Relaxed crystal structures

Gd3Y13O24 (P1), relaxed in r2SCAN:
{"group": "P1", "cell": {"a": 9.208, "b": 9.224, "c": 9.224, "alpha": 109.5, "beta": 109.43, "gamma": 109.44}, "sites": [["Gd", "1a", 0, 0, 0], ["Gd", "1a", 0.0318, 0.2173, 0.7483], ["Gd", "1a", 0.8128, 0.5308, 0.781], ["Y", "1a", 0.0321, 0.7165, 0.2502], ["Y", "1a", 0.0654, 0.5007, 0.5638], ["Y", "1a", 0.2506, 0.4686, 0.2832], ["Y", "1a", 0.2818, 0.2492, 0.5306], ["Y", "1a", 0.283, 0.7504, 0.032], ["Y", "1a", 0.3153, 0.0322, 0.7806], ["Y", "1a", 0.4981, 0.998, 0.4976], ["Y", "1a", 0.5309, 0.7827, 0.8137], ["Y", "1a", 0.532, 0.2816, 0.3131], ["Y", "1a", 0.564, 0.4995, 0.0642], ["Y", "1a", 0.7483, 0.966, 0.2804], ["Y", "1a", 0.7813, 0.25, 0.0333], ["Y", "1a", 0.781, 0.7483, 0.5294], ["O", "1a", 0.0104, 0.218, 0.4856], ["O", "1a", 0.0111, 0.4893, 0.303], ["O", "1a", 0.0216, 0.2639, 0.0031], ["O", "1a", 0.0462, 0.4827, 0.8028], ["O", "1a", 0.0523, 0.9752, 0.7678], ["O", "1a", 0.0555, 0.7918, 0.046], ["O", "1a", 0.239, 0.9784, 0.4994], ["O", "1a", 0.2533, 0.2109, 0.2636], ["O", "1a", 0.2722, 0.7823, 0.7928], ["O", "1a", 0.2931, 0.7178, 0.2705], ["O", "1a", 0.316, 0.2917, 0.8008], ["O", "1a", 0.3244, 0.5205, 0.5638], ["O", "1a", 0.51, 0.7068, 0.0203], ["O", "1a", 0.5111, 0.5209, 0.2916], ["O", "1a", 0.5206, 0.0198, 0.2592], ["O", "1a", 0.5413, 0.2381, 0.0624], ["O", "1a", 0.5499, 0.2773, 0.5705], ["O", "1a", 0.5543, 0.0116, 0.7608], ["O", "1a", 0.7369, 0.7383, 0.7567], ["O", "1a", 0.7476, 0.9854, 0.5387], ["O", "1a", 0.7709, 0.4772, 0.9921], ["O", "1a", 0.7889, 0.0208, 0.0728], ["O", "1a", 0.8126, 0.5091, 0.5171], ["O", "1a", 0.8237, 0.7601, 0.3023]]}

Y4MnFe2AlO12 (P21/c), relaxed in r2SCAN:
{"group": "P2_1/n", "cell": {"a": 14.953, "b": 5.248, "c": 5.608, "beta": 89.49}, "sites": [["Y", "4e", 0.1233, 0.9821, 0.0739], ["Y", "4e", 0.6233, 0.9819, 0.0699], ["Mn", "2c", 0, 0.5, 0], ["Al", "2d", 0, 0, 0.5], ["Fe", "4e", 0.2517, 0.5026, -0.0014], ["O", "4e", 0.1209, 0.1073, 0.4664], ["O", "4e", 0.6217, 0.1041, 0.4652], ["O", "4e", 0.0278, 0.7124, 0.3229], ["O", "4e", 0.5262, 0.6935, 0.3047], ["O", "4e", 0.2234, 0.6933, 0.3051], ["O", "4e", 0.7228, 0.6905, 0.3052]]}

Y4MnFe2GaO12 (P21/c), relaxed in r2SCAN:
{"group": "P2_1/n", "cell": {"a": 15.085, "b": 5.256, "c": 5.644, "beta": 89.51}, "sites": [["Y", "4e", 0.1247, 0.9813, 0.0757], ["Y", "4e", 0.6248, 0.9804, 0.0725], ["Mn", "2c", 0, 0.5, 0], ["Ga", "2d", 0, 0, 0.5], ["Fe", "4e", 0.2496, 0.501, -0.0006], ["O", "4e", 0.1238, 0.1125, 0.4636], ["O", "4e", 0.6229, 0.1101, 0.4619], ["O", "4e", 0.0294, 0.7036, 0.3191], ["O", "4e", 0.5271, 0.7005, 0.3154], ["O", "4e", 0.2229, 0.6922, 0.3058], ["O", "4e", 0.7217, 0.6911, 0.3056]]}

Y8MnFe4Sc3O24 (Cc), relaxed in r2SCAN:
{"group": "Cc", "cell": {"a": 11.352, "b": 10.655, "c": 16.331, "beta": 109.93}, "sites": [["Y", "4a", 0.098, 0.1167, 0.124], ["Y", "4a", 0.0921, 0.6125, 0.125], ["Y", "4a", 0.3479, 0.8915, 0.126], ["Y", "4a", 0.3415, 0.3765, 0.1223], ["Y", "4a", 0.1503, 0.6331, 0.3773], ["Y", "4a", 0.1529, 0.1344, 0.3776], ["Y", "4a", 0.4021, 0.8671, 0.3804], ["Y", "4a", 0.4008, 0.3628, 0.3746], ["Mn", "4a", -0.0013, 0.876, 0.0011], ["Fe", "4a", -0.002, 0.3736, 0.0009], ["Sc", "4a", 0.2499, 0.6258, 0.0021], ["Fe", "4a", 0.2464, 0.1242, 0.0001], ["Sc", "4a", 0.1233, 0.8754, 0.25], ["Fe", "4a", 0.1233, 0.3734, 0.2505], ["Sc", "4a", 0.3734, 0.626, 0.251], ["Fe", "4a", 0.3731, 0.1237, 0.2522], ["O", "4a", 0.1722, 0.9739, 0.0321], ["O", "4a", 0.823, 0.7766, 0.9723], ["O", "4a", 0.1638, 0.4693, 0.0304], ["O", "4a", 0.8331, 0.2806, 0.9694], ["O", "4a", 0.9193, 0.0231, 0.0305], ["O", "4a", 0.077, 0.7277, 0.972], ["O", "4a", 0.918, 0.5291, 0.0286], ["O", "4a", 0.0789, 0.2199, 0.9731], ["O", "4a", 0.2843, 0.6912, 0.1263], ["O", "4a", 0.2917, 0.1785, 0.1268], ["O", "4a", 0.0349, 0.8153, 0.1199], ["O", "4a", 0.039, 0.3175, 0.1259], ["O", "4a", 0.264, 0.9726, 0.2213], ["O", "4a", 0.2597, 0.4671, 0.2187], ["O", "4a", 0.0111, 0.0317, 0.2184], ["O", "4a", 0.0114, 0.5282, 0.2213], ["O", "4a", 0.9827, 0.7766, 0.2799], ["O", "4a", 0.9898, 0.2824, 0.285], ["O", "4a", 0.2359, 0.7193, 0.2849], ["O", "4a", 0.2347, 0.2204, 0.2796], ["O", "4a", 0.2089, 0.9362, 0.3771], ["O", "4a", 0.2088, 0.4335, 0.374], ["O", "4a", 0.4571, 0.0683, 0.3763], ["O", "4a", 0.462, 0.5648, 0.382]]}

Y8MnFe4Sc3O24 (Cc), relaxed in HSE06:
{"group": "Cc", "cell": {"a": 11.314, "b": 10.653, "c": 16.33, "beta": 109.85}, "sites": [["Y", "4a", 0.098, 0.1166, 0.124], ["Y", "4a", 0.0919, 0.6131, 0.125], ["Y", "4a", 0.3481, 0.891, 0.1265], ["Y", "4a", 0.3414, 0.3771, 0.1222], ["Y", "4a", 0.1515, 0.6332, 0.3772], ["Y", "4a", 0.1542, 0.1345, 0.3778], ["Y", "4a", 0.4033, 0.8669, 0.3803], ["Y", "4a", 0.4023, 0.3632, 0.3751], ["Mn", "4a", -0.0007, 0.876, 0.0012], ["Fe", "4a", -0.0014, 0.3737, 0.001], ["Sc", "4a", 0.2503, 0.6258, 0.0021], ["Fe", "4a", 0.2472, 0.1242, 0.0002], ["Sc", "4a", 0.1238, 0.8755, 0.2501], ["Fe", "4a", 0.1242, 0.3736, 0.2508], ["Sc", "4a", 0.374, 0.6258, 0.2511], ["Fe", "4a", 0.3737, 0.124, 0.2523], ["O", "4a", 0.1742, 0.9751, 0.033], ["O", "4a", 0.8225, 0.7756, 0.9718], ["O", "4a", 0.164, 0.4697, 0.0306], ["O", "4a", 0.8339, 0.28, 0.9693], ["O", "4a", 0.9198, 0.0226, 0.0306], ["O", "4a", 0.0777, 0.7282, 0.9719], ["O", "4a", 0.9187, 0.529, 0.0291], ["O", "4a", 0.0795, 0.22, 0.973], ["O", "4a", 0.2845, 0.6907, 0.1263], ["O", "4a", 0.2916, 0.1797, 0.1271], ["O", "4a", 0.0349, 0.8153, 0.1201], ["O", "4a", 0.0388, 0.3168, 0.1259], ["O", "4a", 0.2644, 0.9732, 0.2213], ["O", "4a", 0.2597, 0.4675, 0.2185], ["O", "4a", 0.0113, 0.0311, 0.2181], ["O", "4a", 0.0116, 0.5279, 0.2208], ["O", "4a", 0.984, 0.7761, 0.2807], ["O", "4a", 0.9909, 0.2818, 0.2852], ["O", "4a", 0.237, 0.7201, 0.2851], ["O", "4a", 0.236, 0.2208, 0.2804], ["O", "4a", 0.2099, 0.9365, 0.3773], ["O", "4a", 0.2099, 0.4338, 0.3741], ["O", "4a", 0.4586, 0.0675, 0.3764], ["O", "4a", 0.4633, 0.5646, 0.382]]}

Y8MnFe3Sc3AlO24 (Cc), relaxed in r2SCAN:
{"group": "Cc", "cell": {"a": 11.303, "b": 10.635, "c": 16.267, "beta": 110}, "sites": [["Y", "4a", 0.098, 0.1189, 0.125], ["Y", "4a", 0.0921, 0.6113, 0.1275], ["Y", "4a", 0.3504, 0.8903, 0.1287], ["Y", "4a", 0.3409, 0.3765, 0.1238], ["Y", "4a", 0.1508, 0.6308, 0.3775], ["Y", "4a", 0.1543, 0.1363, 0.3785], ["Y", "4a", 0.4027, 0.8669, 0.38], ["Y", "4a", 0.4009, 0.3634, 0.3759], ["Mn", "4a", -0.0007, 0.8758, 0.0022], ["Fe", "4a", -0.0007, 0.3738, 0.0029], ["Sc", "4a", 0.2491, 0.626, 0.0025], ["Fe", "4a", 0.2473, 0.1231, 0.001], ["Sc", "4a", 0.1235, 0.8754, 0.251], ["Al", "4a", 0.1246, 0.374, 0.2524], ["Sc", "4a", 0.3741, 0.6254, 0.252], ["Fe", "4a", 0.3729, 0.1244, 0.2538], ["O", "4a", 0.1729, 0.9735, 0.0342], ["O", "4a", 0.8228, 0.7765, 0.973], ["O", "4a", 0.1643, 0.469, 0.0306], ["O", "4a", 0.8351, 0.2808, 0.9725], ["O", "4a", 0.9185, 0.0234, 0.0298], ["O", "4a", 0.0771, 0.7279, 0.9723], ["O", "4a", 0.9186, 0.5287, 0.0304], ["O", "4a", 0.0796, 0.2192, 0.9762], ["O", "4a", 0.2841, 0.6898, 0.1272], ["O", "4a", 0.2948, 0.1771, 0.129], ["O", "4a", 0.0348, 0.8145, 0.1211], ["O", "4a", 0.0451, 0.3208, 0.1322], ["O", "4a", 0.2654, 0.9731, 0.2238], ["O", "4a", 0.2566, 0.4648, 0.2222], ["O", "4a", 0.0086, 0.0295, 0.2175], ["O", "4a", 0.0181, 0.5227, 0.2255], ["O", "4a", 0.9844, 0.7752, 0.2819], ["O", "4a", 0.9933, 0.2838, 0.283], ["O", "4a", 0.2377, 0.7203, 0.2862], ["O", "4a", 0.2311, 0.2255, 0.2795], ["O", "4a", 0.2093, 0.9374, 0.3781], ["O", "4a", 0.2038, 0.4278, 0.3711], ["O", "4a", 0.4563, 0.0696, 0.3779], ["O", "4a", 0.4625, 0.5655, 0.3826]]}

Y8MnFe4Sc2GaO24 (Cc), relaxed in r2SCAN:
{"group": "Cc", "cell": {"a": 11.298, "b": 10.612, "c": 16.277, "beta": 110.18}, "sites": [["Y", "4a", 0.098, 0.118, 0.125], ["Y", "4a", 0.0977, 0.6126, 0.1295], ["Y", "4a", 0.3488, 0.8896, 0.127], ["Y", "4a", 0.3431, 0.3802, 0.1256], ["Y", "4a", 0.1513, 0.6326, 0.3774], ["Y", "4a", 0.1509, 0.1326, 0.3769], ["Y", "4a", 0.4028, 0.8625, 0.3807], ["Y", "4a", 0.4017, 0.3657, 0.3746], ["Mn", "4a", -0.0011, 0.8756, 0.0018], ["Fe", "4a", -0.0019, 0.3759, 0.0011], ["Sc", "4a", 0.2512, 0.627, 0.0036], ["Fe", "4a", 0.2493, 0.1253, 0.0023], ["Sc", "4a", 0.1244, 0.8756, 0.251], ["Fe", "4a", 0.1236, 0.3725, 0.2521], ["Ga", "4a", 0.3747, 0.6264, 0.2521], ["Fe", "4a", 0.3738, 0.1234, 0.2534], ["O", "4a", 0.1719, 0.9743, 0.032], ["O", "4a", 0.8244, 0.7774, 0.9721], ["O", "4a", 0.1655, 0.4702, 0.0326], ["O", "4a", 0.8334, 0.283, 0.9719], ["O", "4a", 0.9205, 0.0234, 0.0303], ["O", "4a", 0.0795, 0.7287, 0.9745], ["O", "4a", 0.9199, 0.5309, 0.0315], ["O", "4a", 0.0792, 0.2209, 0.9738], ["O", "4a", 0.2923, 0.6862, 0.1313], ["O", "4a", 0.2923, 0.1808, 0.1282], ["O", "4a", 0.0361, 0.8164, 0.1215], ["O", "4a", 0.0426, 0.3198, 0.1278], ["O", "4a", 0.2625, 0.9738, 0.2209], ["O", "4a", 0.2667, 0.4718, 0.2239], ["O", "4a", 0.009, 0.0338, 0.2223], ["O", "4a", 0.0126, 0.527, 0.2237], ["O", "4a", 0.9856, 0.7752, 0.2815], ["O", "4a", 0.9865, 0.2773, 0.2839], ["O", "4a", 0.2393, 0.7167, 0.2825], ["O", "4a", 0.2362, 0.2212, 0.2808], ["O", "4a", 0.2102, 0.9342, 0.378], ["O", "4a", 0.2075, 0.4313, 0.3754], ["O", "4a", 0.4578, 0.0654, 0.3773], ["O", "4a", 0.4582, 0.5683, 0.379]]}

Y8MnFe4Sc2GaO24 (P21/c), relaxed in r2SCAN:
{"group": "P2_1/c", "cell": {"a": 30.619, "b": 5.302, "c": 5.648, "beta": 89.39}, "sites": [["Y", "4e", 0.0609, 0.983, 0.0733], ["Y", "4e", 0.1839, 0.0174, 0.9241], ["Y", "4e", 0.3068, 0.9772, 0.0611], ["Y", "4e", 0.4396, 0.021, 0.9294], ["Mn", "2c", 0, 0.5, 0], ["Fe", "4e", 0.1228, 0.5014, -0.0019], ["Fe", "4e", 0.246, 0.4962, -0.0079], ["Sc", "4e", 0.3733, 0.4989, -0.0056], ["Ga", "2d", 0.5, 0.5, 0], ["O", "4e", 0.0606, 0.1114, 0.4616], ["O", "4e", 0.1843, 0.8887, 0.5354], ["O", "4e", 0.308, 0.1217, 0.4452], ["O", "4e", 0.4391, 0.8835, 0.542], ["O", "4e", 0.0136, 0.7039, 0.3202], ["O", "4e", 0.1089, 0.6919, 0.3051], ["O", "4e", 0.1363, 0.3074, 0.6923], ["O", "4e", 0.2597, 0.6941, 0.2962], ["O", "4e", 0.2313, 0.3072, 0.688], ["O", "4e", 0.355, 0.6893, 0.3007], ["O", "4e", 0.3912, 0.312, 0.6874], ["O", "4e", 0.514, 0.6958, 0.3046]]}

Y8MnFe4Sc2GaO24 (I41), relaxed in r2SCAN:
{"group": "I4_1", "cell": {"a": 12.64, "c": 12.7}, "sites": [["Y", "4a", 0, 0, 0], ["Y", "4a", 0, 0, 0.4953], ["Y", "8b", 0.0008, 0.7492, 0.8725], ["Y", "8b", 0.1236, 0.2488, 0.1271], ["Y", "8b", 0.1244, 0.746, 0.6174], ["Mn", "4a", 0, 0, 0.2479], ["Fe", "8b", 0.1253, 0.7531, 0.1264], ["Fe", "8b", 0.1258, 0.2553, 0.6218], ["Sc", "8b", 0.0031, 0.2532, 0.3739], ["Ga", "4a", 0, 0, 0.7475], ["O", "8b", 0.0232, 0.3166, 0.7108], ["O", "8b", 0.0267, 0.8115, 0.0333], ["O", "8b", 0.0303, 0.196, 0.5263], ["O", "8b", 0.03, 0.6907, 0.2216], ["O", "8b", 0.0458, 0.9009, 0.3468], ["O", "8b", 0.0632, 0.4088, 0.3992], ["O", "8b", 0.0639, 0.0887, 0.8448], ["O", "8b", 0.0665, 0.5873, 0.9006], ["O", "8b", 0.1497, 0.7223, 0.4331], ["O", "8b", 0.1535, 0.2267, 0.3135], ["O", "8b", 0.1613, 0.2789, 0.9351], ["O", "8b", 0.1637, 0.7762, 0.8106]]}
